Relaxed crystal structures

La3GdO (Pm-3m), relaxed in r2SCAN:
{"group": "Pm-3m", "cell": {"a": 5.206}, "sites": [["La", "3c", 0, 0.5, 0.5], ["Gd", "1a", 0, 0, 0], ["O", "1b", 0.5, 0.5, 0.5]]}

La3GdO (P4/mmm), relaxed in r2SCAN:
{"group": "P4/mmm", "cell": {"a": 5.349, "c": 4.814}, "sites": [["Gd", "1a", 0, 0, 0], ["La", "1c", 0.5, 0.5, 0], ["La", "2e", 0, 0.5, 0.5], ["O", "1b", 0, 0, 0.5]]}
